Relaxed structures from a DFT study of the Si vacancy at the Si core of the basal 90° Shockley partial in SiC (P63mc)

They can include metastable forms and reference structures, such as a clean host or a free molecule. Learned potentials proposed many of the starting structures, and made any amorphous part.

The defect in the dipole's cell (C448Si447), relaxed in r2SCAN:
895
Lattice="19.5527 -20.1928 -1.5565 17.7566 20.1928 1.5522 0 0 12.3107" pbc="T T T"
C 14.109 -10.449 -0.164
C 8.887 -5.503 -0.066
C 17.58 -17.966 -0.012
Si 19.371 -17.343 -0.008
C 19.456 -15.45 -0.009
Si 15.94 -14.797 -0.008
Si 21.244 -14.823 -0.01
C 15.97 -12.905 -0.007
C 21.284 -12.92 -0.011
Si 14.21 -12.281 0.003
Si 19.512 -12.286 -0.009
Si 24.854 -12.309 -0.019
C 19.53 -10.394 -0.014
C 24.868 -10.398 -0.013
Si 12.408 -9.776 -0.011
Si 17.742 -9.752 -0.022
Si 23.086 -9.755 -0.011
Si 28.434 -9.761 -0.015
C 12.399 -7.91 -0.026
C 17.729 -7.869 -0.019
C 23.078 -7.844 -0.009
C 28.443 -7.831 -0.008
Si 8.879 -7.352 -0.038
Si 14.161 -7.294 -0.035
Si 19.497 -7.239 -0.012
Si 24.86 -7.197 -0.008
Si 30.235 -7.206 -0.016
C 14.125 -5.402 -0.019
C 19.44 -5.349 -0.009
C 24.831 -5.285 -0.003
C 30.261 -5.288 -0.02
Si 10.642 -4.885 -0.023
Si 5.407 -4.812 -0.023
Si 15.873 -4.752 -0.008
Si 21.204 -4.705 -0.009
Si 32.082 -4.69 -0.011
Si 26.62 -4.618 0.032
C 10.652 -3.055 -0.012
C 5.49 -2.926 -0.02
C 15.773 -2.859 -0.001
C 21.087 -2.81 -0.011
C 32.164 -2.784 -0.016
Si 13.988 -2.256 0.001
Si 3.79 -2.238 0.01
Si 19.267 -2.197 -0.006
Si 24.642 -2.115 0.012
Si 30.376 -2.108 -0.028
C 13.784 -0.367 0.025
C 19.056 -0.312 -0.004
C 36.012 -0.304 -0.005
C 26.565 -2.684 0.092
C 4.055 -0.345 0.071
Si 5.932 0.244 0.122
Si 11.991 0.228 0.069
Si 27.17 0.538 0.371
Si 9.406 0.204 1.2
C 8.071 -3.027 1.361
Si 25.078 0.535 1.404
C 8.968 2.096 1.413
C 20.232 -17.98 1.535
C 22.12 -15.466 1.531
C 16.807 -15.435 1.529
Si 23.92 -14.85 1.523
Si 18.586 -14.813 1.53
C 13.324 -12.888 1.53
C 18.628 -12.919 1.53
C 23.955 -12.938 1.522
Si 16.847 -12.29 1.533
Si 22.179 -12.295 1.527
C 17.043 -10.452 1.538
C 11.539 -10.409 1.522
C 22.194 -10.394 1.528
C 27.541 -10.408 1.523
Si 9.764 -9.806 1.521
Si 20.41 -9.761 1.53
Si 25.762 -9.754 1.526
C 9.761 -7.941 1.508
C 20.394 -7.86 1.53
C 25.764 -7.831 1.53
C 15.064 -7.728 1.51
Si 11.525 -7.319 1.521
Si 16.845 -7.273 1.526
Si 22.17 -7.225 1.53
Si 27.55 -7.187 1.535
C 6.255 -5.456 1.514
C 11.506 -5.461 1.526
C 16.779 -5.371 1.53
C 22.121 -5.33 1.531
C 27.558 -5.267 1.547
Si 8.028 -4.876 1.455
Si 13.242 -4.791 1.525
Si 18.532 -4.725 1.531
Si 23.894 -4.675 1.534
Si 29.385 -4.656 1.533
C 2.889 -2.871 1.541
C 13.167 -2.898 1.539
C 18.414 -2.832 1.533
C 23.776 -2.781 1.536
C 29.455 -2.759 1.534
Si 6.372 -2.358 1.525
Si 11.396 -2.311 1.524
Si 16.61 -2.219 1.54
Si 21.939 -2.174 1.533
Si 33.118 -2.174 1.528
C 21.692 -0.292 1.53
C 33.361 -0.282 1.502
Si 19.893 0.328 1.539
Si 35.162 0.335 1.525
Si 29.926 0.394 1.525
C 14.382 2.177 1.549
C 19.725 2.221 1.541
Si 5.182 2.797 1.545
Si 10.752 2.757 1.514
Si 16.153 2.821 1.545
Si 21.468 2.865 1.539
Si 31.858 2.892 1.545
C 5.249 4.698 1.536
C 10.688 4.66 1.53
C 16.067 4.712 1.542
C 21.395 4.75 1.544
C 31.921 4.778 1.545
Si 7.057 5.308 1.509
Si 12.47 5.316 1.539
Si 17.837 5.355 1.542
Si 28.426 5.459 1.548
C 7.078 7.23 1.527
C 12.444 7.226 1.54
C 17.797 7.25 1.542
C 23.117 7.283 1.546
C 28.425 7.323 1.543
Si 10.655 7.854 1.538
Si 16.012 7.869 1.542
Si 21.34 7.887 1.543
Si 26.649 7.917 1.547
C 10.659 9.772 1.542
C 16.006 9.764 1.544
C 21.327 9.765 1.541
C 26.638 9.778 1.536
Si 14.229 10.402 1.544
Si 19.556 10.396 1.543
Si 24.863 10.384 1.538
C 14.251 12.308 1.547
C 19.57 12.287 1.544
C 24.863 12.251 1.533
Si 16.04 12.929 1.547
Si 21.345 12.899 1.541
C 16.096 14.823 1.549
C 21.388 14.781 1.542
Si 17.892 15.449 1.549
Si 27.662 -2.093 1.608
C 11.155 -0.421 1.59
C 1.345 -0.317 1.552
C 16.392 -0.332 1.557
Si 3.152 0.303 1.568
Si 14.57 0.284 1.581
C 3.354 2.194 1.552
C 30.083 2.288 1.559
C 24.911 2.387 1.551
Si 26.662 2.992 1.602
C 26.665 4.847 1.574
Si 23.146 5.404 1.55
C 18.005 17.346 1.555
Si 16.257 17.994 1.553
C 28.156 -0.239 1.738
C 6.745 -0.522 1.758
C 8.277 -0.526 2.47
Si 8.807 -2.357 2.904
Si 12.42 -9.787 3.049
Si 8.879 -7.339 3.043
C 8.876 -5.479 3.018
Si 10.616 -4.83 3.047
Si 24.683 -2.119 3.045
C 24.41 -0.237 3.001
C 30.82 -0.25 3.016
Si 22.554 0.36 3.049
Si 7.942 2.72 2.971
C 7.954 4.642 3.026
C 17.575 -17.966 3.068
Si 19.367 -17.343 3.071
C 19.454 -15.45 3.07
Si 15.951 -14.788 3.071
Si 21.242 -14.822 3.068
C 15.978 -12.905 3.072
C 21.284 -12.92 3.067
Si 14.212 -12.296 3.064
Si 19.513 -12.286 3.07
Si 24.856 -12.311 3.059
C 19.535 -10.394 3.078
C 24.869 -10.399 3.065
Si 17.748 -9.755 3.088
Si 23.087 -9.756 3.067
Si 28.434 -9.76 3.065
C 12.411 -7.926 3.055
C 17.728 -7.871 3.074
C 23.079 -7.844 3.069
C 28.443 -7.831 3.075
Si 14.166 -7.301 3.071
Si 19.496 -7.24 3.071
Si 24.861 -7.199 3.069
Si 30.235 -7.206 3.076
C 14.131 -5.408 3.064
C 19.438 -5.351 3.071
C 24.833 -5.288 3.07
C 30.263 -5.289 3.085
Si 5.408 -4.818 3.063
Si 15.874 -4.752 3.068
Si 21.202 -4.707 3.071
Si 32.088 -4.697 3.075
Si 26.623 -4.62 3.076
C 5.495 -2.94 3.072
C 10.574 -2.936 3.054
C 15.77 -2.856 3.076
C 21.081 -2.815 3.07
C 32.183 -2.803 3.079
C 26.573 -2.688 3.079
Si 3.785 -2.248 3.08
Si 13.979 -2.25 3.083
Si 19.264 -2.199 3.073
Si 30.413 -2.112 3.071
C 13.699 -0.367 3.138
C 3.972 -0.35 3.11
C 19.046 -0.315 3.072
C 36.001 -0.303 3.076
Si 5.766 0.241 3.146
Si 0.504 0.321 3.094
Si 17.246 0.31 3.084
Si 32.564 0.359 3.053
C 6.069 2.132 3.067
C 11.662 2.12 3.085
C 17.07 2.204 3.081
C 22.354 2.247 3.081
C 32.711 2.253 3.078
C 27.526 2.377 3.149
Si 2.488 2.831 3.094
Si 13.453 2.782 3.088
Si 18.825 2.843 3.078
Si 24.07 2.93 3.101
Si 34.486 2.868 3.078
Si 29.276 2.998 3.094
C 13.377 4.681 3.08
C 18.74 4.73 3.08
C 24.03 4.801 3.1
C 29.299 4.85 3.083
Si 9.759 5.279 3.065
Si 15.157 5.335 3.082
Si 20.5 5.374 3.082
Si 25.782 5.445 3.107
Si 31.069 5.431 3.084
C 9.759 7.208 3.075
C 15.122 7.238 3.081
C 20.462 7.262 3.082
C 25.768 7.312 3.09
Si 7.979 7.863 3.07
Si 13.333 7.86 3.081
Si 18.682 7.878 3.081
Si 23.992 7.904 3.085
Si 29.31 7.92 3.082
C 13.332 9.767 3.083
C 18.671 9.765 3.081
C 23.98 9.77 3.079
Si 11.554 10.419 3.082
Si 16.898 10.399 3.082
Si 22.208 10.39 3.08
C 11.569 12.343 3.086
C 16.918 12.297 3.084
C 22.215 12.271 3.079
Si 18.699 12.918 3.084
Si 23.988 12.869 3.072
Si 13.367 12.951 3.084
C 18.753 14.807 3.086
C 13.412 14.851 3.086
Si 20.538 15.427 3.084
Si 15.222 15.467 3.088
C 15.329 17.365 3.089
Si 18.911 17.979 3.095
C 14.121 -10.473 3.221
Si 11.821 0.219 3.185
Si 27.875 0.564 3.444
Si 8.339 0.214 4.292
C 8.056 -3.006 4.494
Si 29.97 0.538 4.474
C 8.796 2.082 4.502
C 20.231 -17.979 4.609
Si 22.038 -17.359 4.612
C 22.12 -15.464 4.605
C 16.805 -15.437 4.61
Si 18.585 -14.81 4.61
Si 23.92 -14.849 4.598
C 13.318 -12.902 4.614
C 18.624 -12.913 4.609
C 23.955 -12.938 4.598
Si 16.858 -12.28 4.61
Si 22.181 -12.295 4.604
C 11.54 -10.41 4.604
C 16.868 -10.396 4.616
C 22.198 -10.394 4.608
C 27.54 -10.409 4.6
Si 9.765 -9.807 4.598
Si 15.102 -9.766 4.608
Si 20.419 -9.759 4.613
Si 25.763 -9.753 4.604
C 9.761 -7.944 4.581
C 15.067 -7.89 4.605
C 20.398 -7.858 4.61
C 25.763 -7.829 4.609
Si 11.524 -7.323 4.587
Si 16.827 -7.251 4.606
Si 22.174 -7.221 4.609
Si 27.546 -7.178 4.614
C 6.255 -5.462 4.596
C 11.505 -5.458 4.579
C 16.773 -5.369 4.608
C 22.128 -5.324 4.609
C 27.536 -5.243 4.626
Si 8.019 -4.867 4.554
Si 13.246 -4.798 4.602
Si 18.528 -4.725 4.609
Si 23.905 -4.668 4.607
Si 29.34 -4.605 4.61
C 2.891 -2.865 4.621
C 13.181 -2.918 4.611
C 18.412 -2.833 4.612
C 23.81 -2.765 4.599
C 29.338 -2.631 4.606
Si 11.414 -2.364 4.624
Si 6.376 -2.298 4.608
Si 16.611 -2.218 4.615
Si 21.951 -2.172 4.603
Si 33.129 -2.175 4.61
C 1.36 -0.317 4.642
C 16.405 -0.332 4.622
C 21.693 -0.292 4.579
C 33.361 -0.283 4.608
Si 14.595 0.286 4.638
Si 19.891 0.328 4.601
Si 35.16 0.336 4.619
Si 25.118 0.387 4.6
C 3.368 2.189 4.636
C 14.398 2.18 4.622
C 19.72 2.22 4.616
C 24.957 2.285 4.632
C 30.14 2.389 4.622
Si 10.683 2.684 4.598
Si 5.202 2.783 4.628
Si 16.161 2.824 4.62
Si 21.462 2.865 4.617
Si 31.892 2.933 4.619
C 10.655 4.62 4.61
C 5.256 4.688 4.616
C 16.072 4.714 4.619
C 21.392 4.751 4.62
C 26.662 4.834 4.649
C 31.941 4.805 4.621
Si 7.064 5.295 4.588
Si 12.452 5.295 4.616
Si 17.84 5.356 4.619
Si 23.14 5.416 4.627
Si 28.426 5.447 4.632
C 7.081 7.222 4.605
C 12.436 7.215 4.618
C 17.799 7.251 4.62
C 23.113 7.291 4.623
C 28.425 7.316 4.622
Si 10.653 7.855 4.615
Si 16.014 7.87 4.62
Si 21.338 7.89 4.621
Si 26.65 7.915 4.626
C 10.658 9.773 4.619
C 16.006 9.765 4.621
C 21.325 9.767 4.619
C 26.638 9.775 4.614
Si 14.23 10.404 4.621
Si 19.555 10.396 4.621
Si 24.864 10.385 4.616
C 14.251 12.311 4.623
C 19.57 12.286 4.622
C 24.864 12.255 4.61
Si 16.04 12.93 4.623
Si 21.344 12.898 4.619
C 16.095 14.824 4.626
C 21.387 14.779 4.621
Si 17.891 15.451 4.626
C 18.004 17.349 4.633
Si 16.253 17.994 4.63
Si 27.38 -2.064 4.674
C 6.593 -0.402 4.687
Si 3.18 0.298 4.667
Si 26.668 2.973 4.676
C 11.024 -0.534 4.834
C 26.893 -0.233 4.799
C 9.482 -0.554 5.512
Si 8.973 -2.386 5.968
C 17.58 -17.966 6.144
Si 19.371 -17.342 6.148
C 19.456 -15.449 6.148
Si 15.939 -14.795 6.147
Si 21.244 -14.823 6.146
C 15.971 -12.904 6.147
C 21.285 -12.92 6.144
Si 14.206 -12.275 6.144
Si 19.514 -12.287 6.146
Si 24.855 -12.309 6.137
C 14.205 -10.401 6.149
C 19.526 -10.394 6.148
C 24.869 -10.398 6.143
Si 12.429 -9.79 6.137
Si 23.089 -9.755 6.146
Si 28.434 -9.761 6.14
C 12.411 -7.916 6.132
C 17.724 -7.87 6.145
C 23.08 -7.844 6.147
C 28.443 -7.831 6.147
Si 8.88 -7.352 6.118
Si 14.171 -7.282 6.141
Si 19.493 -7.239 6.147
Si 24.861 -7.197 6.148
Si 30.235 -7.206 6.139
C 8.887 -5.503 6.09
C 14.129 -5.405 6.143
C 19.438 -5.349 6.147
C 30.261 -5.289 6.135
Si 10.642 -4.886 6.133
Si 5.407 -4.812 6.133
Si 15.874 -4.747 6.147
Si 21.203 -4.705 6.147
Si 32.082 -4.69 6.145
C 10.651 -3.055 6.144
C 5.49 -2.926 6.135
C 21.087 -2.81 6.144
C 32.164 -2.784 6.14
Si 19.266 -2.197 6.149
Si 30.376 -2.108 6.128
C 24.233 -0.261 6.104
C 30.643 -0.217 6.081
Si 22.489 0.351 6.129
Si 32.497 0.37 6.126
C 11.689 2.121 6.141
Si 7.953 2.723 6.09
C 7.958 4.646 6.126
Si 9.759 5.283 6.144
Si 7.979 7.863 6.147
Si 17.749 -9.763 6.15
C 24.831 -5.285 6.153
Si 26.62 -4.618 6.187
C 15.773 -2.856 6.154
C 26.565 -2.683 6.248
Si 13.988 -2.253 6.156
Si 3.789 -2.238 6.166
Si 24.642 -2.115 6.168
C 13.784 -0.366 6.181
C 4.055 -0.345 6.227
C 19.056 -0.312 6.152
C 36.012 -0.304 6.151
Si 11.991 0.229 6.224
Si 0.5 0.322 6.169
Si 17.241 0.311 6.164
C 6.099 2.141 6.184
C 17.068 2.203 6.161
C 22.345 2.246 6.151
C 32.699 2.254 6.157
C 27.513 2.353 6.228
Si 13.465 2.794 6.152
Si 18.825 2.841 6.158
Si 24.065 2.934 6.155
Si 29.267 2.945 6.177
Si 34.482 2.866 6.161
C 13.382 4.688 6.155
C 18.74 4.728 6.159
C 24.027 4.803 6.159
C 29.291 4.816 6.169
Si 15.16 5.338 6.156
Si 20.5 5.372 6.16
Si 25.782 5.443 6.181
Si 31.062 5.417 6.164
C 9.76 7.211 6.152
C 15.124 7.24 6.158
C 20.462 7.261 6.16
C 25.768 7.31 6.166
Si 13.334 7.859 6.156
Si 18.682 7.878 6.159
Si 23.992 7.903 6.162
Si 29.31 7.92 6.159
C 13.334 9.765 6.158
C 18.671 9.765 6.159
C 23.98 9.77 6.156
Si 11.556 10.414 6.159
Si 16.897 10.399 6.16
Si 22.208 10.39 6.158
C 11.575 12.332 6.163
C 16.917 12.297 6.162
C 22.215 12.27 6.157
Si 13.369 12.948 6.164
Si 18.698 12.918 6.161
Si 23.988 12.866 6.151
C 13.418 14.847 6.168
C 18.753 14.809 6.164
Si 20.538 15.43 6.162
Si 15.225 15.465 6.166
C 15.335 17.363 6.17
Si 18.913 17.98 6.175
Si 5.932 0.244 6.278
Si 27.169 0.537 6.527
Si 9.405 0.205 7.356
C 8.07 -3.027 7.516
Si 8.027 -4.876 7.61
Si 25.078 0.535 7.56
C 8.968 2.096 7.568
C 20.232 -17.98 7.69
C 22.12 -15.465 7.686
C 16.807 -15.432 7.685
Si 23.921 -14.85 7.678
Si 18.585 -14.807 7.685
C 13.326 -12.882 7.685
C 18.624 -12.911 7.685
C 23.955 -12.938 7.678
Si 16.857 -12.28 7.685
Si 22.18 -12.295 7.683
C 11.547 -10.409 7.679
C 16.863 -10.396 7.685
C 22.195 -10.393 7.684
C 27.542 -10.408 7.679
Si 9.77 -9.807 7.676
Si 15.088 -9.773 7.681
Si 20.413 -9.76 7.686
Si 25.764 -9.754 7.682
C 9.762 -7.942 7.663
C 15.065 -7.891 7.676
C 20.395 -7.86 7.685
C 25.765 -7.831 7.686
Si 11.528 -7.324 7.677
Si 16.826 -7.254 7.682
Si 22.17 -7.224 7.686
Si 27.551 -7.187 7.691
C 6.254 -5.456 7.669
C 11.507 -5.463 7.68
C 16.773 -5.369 7.685
C 22.121 -5.33 7.687
C 27.558 -5.267 7.703
Si 13.24 -4.785 7.68
Si 18.528 -4.724 7.686
Si 23.894 -4.675 7.689
Si 29.386 -4.656 7.689
C 2.888 -2.871 7.696
C 13.166 -2.895 7.694
C 18.413 -2.832 7.689
C 23.776 -2.781 7.691
C 29.455 -2.759 7.689
Si 6.372 -2.357 7.68
Si 11.395 -2.31 7.678
Si 16.61 -2.216 7.695
Si 21.939 -2.174 7.688
Si 33.118 -2.174 7.683
C 11.155 -0.42 7.746
C 1.345 -0.317 7.707
C 16.392 -0.331 7.712
C 21.692 -0.292 7.685
C 33.361 -0.282 7.658
Si 3.152 0.303 7.724
Si 14.57 0.285 7.736
Si 19.893 0.329 7.695
Si 35.162 0.336 7.681
Si 29.926 0.394 7.681
C 3.354 2.194 7.707
C 14.382 2.178 7.704
C 19.724 2.221 7.696
C 30.083 2.287 7.715
C 24.91 2.386 7.707
Si 5.182 2.797 7.7
Si 10.752 2.758 7.67
Si 16.154 2.821 7.7
Si 21.468 2.865 7.695
Si 31.859 2.892 7.701
C 5.249 4.698 7.692
C 10.688 4.66 7.686
C 16.067 4.712 7.697
C 21.395 4.749 7.7
C 26.664 4.847 7.729
C 31.922 4.776 7.702
Si 7.057 5.308 7.664
Si 12.47 5.316 7.694
Si 17.838 5.355 7.697
Si 23.146 5.404 7.706
Si 28.425 5.458 7.704
C 7.079 7.23 7.683
C 12.444 7.226 7.696
C 17.797 7.25 7.698
C 23.117 7.283 7.701
C 28.424 7.323 7.698
Si 10.655 7.854 7.693
Si 16.012 7.869 7.698
Si 21.34 7.887 7.699
Si 26.649 7.916 7.703
C 10.659 9.772 7.697
C 16.006 9.764 7.699
C 21.326 9.765 7.697
C 26.639 9.777 7.693
Si 14.229 10.402 7.699
Si 19.556 10.396 7.698
Si 24.863 10.383 7.694
C 14.251 12.308 7.702
C 19.57 12.287 7.699
C 24.863 12.251 7.689
Si 16.04 12.929 7.702
Si 21.345 12.899 7.696
C 16.096 14.823 7.705
C 21.388 14.781 7.697
Si 17.892 15.449 7.705
C 18.005 17.346 7.711
Si 16.257 17.994 7.708
Si 27.662 -2.093 7.764
Si 26.662 2.991 7.758
C 6.745 -0.522 7.913
C 28.156 -0.239 7.893
C 8.276 -0.526 8.626
Si 8.807 -2.356 9.059
Si 7.942 2.72 9.127
C 17.575 -17.964 9.223
Si 19.367 -17.341 9.226
C 19.453 -15.447 9.225
Si 15.95 -14.781 9.225
Si 21.242 -14.822 9.223
C 15.977 -12.895 9.226
C 21.283 -12.919 9.222
Si 14.208 -12.274 9.226
Si 19.512 -12.286 9.224
Si 24.857 -12.311 9.215
C 14.206 -10.402 9.214
C 19.523 -10.394 9.223
C 24.87 -10.399 9.22
Si 12.43 -9.793 9.218
Si 17.746 -9.764 9.222
Si 23.089 -9.755 9.222
Si 28.434 -9.76 9.221
C 12.416 -7.924 9.21
C 17.723 -7.871 9.221
C 23.08 -7.844 9.224
C 28.443 -7.83 9.23
Si 8.878 -7.339 9.196
Si 14.172 -7.281 9.21
Si 19.492 -7.239 9.223
Si 24.861 -7.199 9.224
Si 30.236 -7.206 9.232
C 8.875 -5.478 9.172
C 14.132 -5.404 9.214
C 19.436 -5.35 9.225
C 24.834 -5.288 9.225
C 30.263 -5.289 9.24
Si 5.408 -4.818 9.219
Si 10.615 -4.83 9.2
Si 15.873 -4.744 9.223
Si 21.201 -4.707 9.225
Si 32.088 -4.697 9.23
Si 26.623 -4.62 9.232
C 5.495 -2.94 9.227
C 10.573 -2.935 9.208
C 15.77 -2.852 9.231
C 21.081 -2.815 9.226
C 32.183 -2.803 9.235
C 26.573 -2.688 9.234
Si 3.785 -2.248 9.235
Si 13.979 -2.246 9.238
Si 19.264 -2.198 9.229
Si 24.683 -2.119 9.2
Si 30.413 -2.112 9.226
C 19.046 -0.315 9.227
C 36.001 -0.302 9.232
C 24.41 -0.237 9.157
C 30.82 -0.249 9.171
Si 0.504 0.321 9.25
Si 17.246 0.311 9.24
Si 22.553 0.36 9.204
Si 32.564 0.36 9.209
C 6.069 2.132 9.223
C 11.662 2.12 9.24
C 17.07 2.204 9.236
C 22.354 2.247 9.236
C 32.711 2.253 9.234
Si 2.488 2.831 9.249
Si 13.453 2.782 9.244
Si 18.825 2.843 9.233
Si 34.486 2.871 9.234
Si 29.277 2.999 9.249
C 7.955 4.642 9.181
C 13.377 4.681 9.235
C 18.74 4.73 9.235
C 29.3 4.851 9.239
Si 9.759 5.279 9.22
Si 15.157 5.335 9.237
Si 20.5 5.374 9.237
Si 31.07 5.436 9.239
C 9.759 7.208 9.23
C 15.122 7.238 9.237
C 20.462 7.262 9.237
C 25.768 7.311 9.245
Si 7.979 7.863 9.225
Si 13.333 7.86 9.237
Si 18.682 7.878 9.236
Si 23.992 7.904 9.24
Si 29.31 7.92 9.237
C 13.332 9.767 9.238
C 18.671 9.765 9.237
C 23.979 9.77 9.233
Si 11.554 10.419 9.237
Si 16.898 10.399 9.238
Si 22.208 10.39 9.235
C 11.569 12.343 9.241
C 16.918 12.297 9.24
C 22.214 12.27 9.234
Si 18.698 12.918 9.239
Si 23.987 12.869 9.227
Si 13.367 12.951 9.24
C 18.753 14.807 9.242
C 13.412 14.851 9.241
Si 20.538 15.427 9.239
Si 15.222 15.467 9.243
C 15.329 17.365 9.245
C 13.699 -0.365 9.293
C 3.972 -0.35 9.266
Si 5.766 0.241 9.301
Si 11.82 0.22 9.341
C 27.527 2.377 9.304
Si 24.07 2.93 9.256
C 24.03 4.801 9.256
Si 25.782 5.445 9.262
Si 18.911 17.979 9.25
Si 27.875 0.564 9.599
Si 8.339 0.214 10.448
C 8.056 -3.006 10.649
Si 29.97 0.54 10.629
C 11.534 -10.408 10.75
Si 9.762 -9.806 10.748
C 9.759 -7.943 10.734
C 15.066 -7.884 10.745
Si 11.521 -7.319 10.737
C 11.503 -5.455 10.732
Si 8.019 -4.867 10.709
C 21.693 -0.292 10.735
C 8.796 2.082 10.658
Si 7.064 5.295 10.744
C 20.231 -17.979 10.764
Si 22.038 -17.359 10.767
C 22.12 -15.464 10.76
C 16.805 -15.434 10.764
Si 18.584 -14.808 10.765
Si 23.92 -14.849 10.753
C 13.32 -12.893 10.762
C 18.622 -12.911 10.764
C 23.955 -12.938 10.753
Si 16.856 -12.277 10.766
Si 22.18 -12.294 10.759
C 16.863 -10.393 10.761
C 22.196 -10.394 10.76
C 27.54 -10.409 10.756
Si 15.097 -9.759 10.755
Si 20.416 -9.759 10.759
Si 25.763 -9.753 10.759
C 20.398 -7.858 10.76
C 25.763 -7.829 10.764
Si 16.826 -7.249 10.758
Si 22.174 -7.221 10.762
Si 27.546 -7.178 10.769
C 6.255 -5.462 10.751
C 16.773 -5.368 10.761
C 22.128 -5.324 10.763
C 27.536 -5.243 10.782
Si 13.244 -4.795 10.751
Si 18.528 -4.724 10.764
Si 23.905 -4.668 10.762
Si 29.34 -4.605 10.765
C 2.891 -2.865 10.776
C 13.18 -2.915 10.764
C 18.412 -2.833 10.767
C 23.81 -2.765 10.754
C 29.338 -2.63 10.762
Si 11.413 -2.363 10.779
Si 6.376 -2.298 10.763
Si 16.611 -2.218 10.771
Si 21.95 -2.172 10.758
Si 33.129 -2.175 10.765
Si 27.38 -2.064 10.83
C 6.593 -0.402 10.843
C 1.36 -0.317 10.797
C 16.405 -0.332 10.778
C 33.362 -0.283 10.764
Si 3.18 0.298 10.823
Si 14.595 0.286 10.794
Si 19.891 0.328 10.756
Si 35.16 0.337 10.774
Si 25.118 0.387 10.755
C 3.368 2.189 10.791
C 14.398 2.18 10.777
C 19.72 2.22 10.771
C 24.958 2.285 10.788
C 30.141 2.39 10.778
Si 10.683 2.685 10.753
Si 5.202 2.783 10.784
Si 16.161 2.824 10.775
Si 21.462 2.865 10.772
Si 31.892 2.936 10.774
Si 26.668 2.973 10.831
C 10.655 4.62 10.765
C 5.256 4.688 10.772
C 16.072 4.714 10.774
C 21.392 4.751 10.776
C 26.662 4.834 10.805
C 31.942 4.808 10.776
Si 12.452 5.296 10.771
Si 17.84 5.356 10.775
Si 23.14 5.417 10.782
Si 28.426 5.448 10.787
C 7.081 7.222 10.76
C 12.436 7.215 10.773
C 17.799 7.251 10.775
C 23.113 7.291 10.779
C 28.425 7.317 10.778
Si 10.653 7.855 10.77
Si 16.014 7.87 10.775
Si 21.338 7.89 10.776
Si 26.649 7.915 10.78
C 10.659 9.773 10.774
C 16.006 9.765 10.776
C 21.325 9.767 10.774
C 26.637 9.775 10.766
Si 14.23 10.404 10.776
Si 19.555 10.396 10.776
Si 24.863 10.385 10.769
C 14.251 12.311 10.779
C 19.569 12.286 10.777
C 24.863 12.255 10.765
Si 16.04 12.93 10.779
Si 21.344 12.898 10.774
C 16.095 14.824 10.781
C 21.387 14.779 10.776
Si 17.891 15.451 10.782
C 18.004 17.349 10.788
Si 16.253 17.994 10.786
C 11.024 -0.533 10.99
C 26.894 -0.232 10.955
C 9.482 -0.554 11.667
Si 8.973 -2.385 12.124
C 30.643 -0.216 12.236
Si 7.953 2.723 12.246
C 24.233 -0.261 12.259
Si 0.5 0.322 12.324
Si 17.241 0.31 12.32
Si 22.489 0.351 12.284
Si 32.497 0.37 12.281
C 6.099 2.141 12.339
C 11.689 2.121 12.296
C 17.068 2.203 12.317
C 22.345 2.246 12.307
C 32.699 2.256 12.312
Si 13.465 2.794 12.308
Si 18.825 2.84 12.313
Si 24.065 2.934 12.31
Si 29.268 2.946 12.332
Si 34.482 2.867 12.315
C 7.958 4.645 12.281
C 13.382 4.688 12.31
C 18.74 4.728 12.314
C 24.027 4.803 12.314
C 29.292 4.819 12.325
Si 9.759 5.283 12.3
Si 15.16 5.338 12.311
Si 20.5 5.372 12.315
Si 25.782 5.443 12.336
Si 31.063 5.422 12.316
C 9.759 7.211 12.308
C 15.124 7.24 12.313
C 20.462 7.261 12.315
C 25.768 7.31 12.322
Si 7.979 7.863 12.302
Si 13.334 7.859 12.311
Si 18.682 7.878 12.315
Si 23.992 7.903 12.317
Si 29.309 7.923 12.315
C 13.334 9.765 12.313
C 18.671 9.765 12.315
C 23.98 9.77 12.311
Si 11.556 10.414 12.314
Si 16.897 10.399 12.315
Si 22.208 10.39 12.313
C 11.575 12.332 12.319
C 16.918 12.297 12.317
C 22.215 12.27 12.312
Si 13.369 12.948 12.32
Si 18.699 12.918 12.316
Si 23.988 12.866 12.306
C 13.418 14.847 12.323
C 18.753 14.809 12.319
Si 20.538 15.43 12.318
Si 15.225 15.465 12.322
C 15.335 17.363 12.325
Si 18.913 17.98 12.33
C 27.514 2.354 12.383
